Relaxed crystal structures

Zn3SeS2 (Cmc21), relaxed in r2SCAN+rVV10:
{"group": "Cmc2_1", "cell": {"a": 11.563, "b": 6.672, "c": 6.328}, "sites": [["Se", "4a", 0, 0.1698, 0], ["S", "8b", 0.1686, 0.3354, 0.5005], ["Zn", "4a", 0, 0.1791, 0.6148], ["Zn", "8b", 0.1725, 0.3388, 0.1321]]}
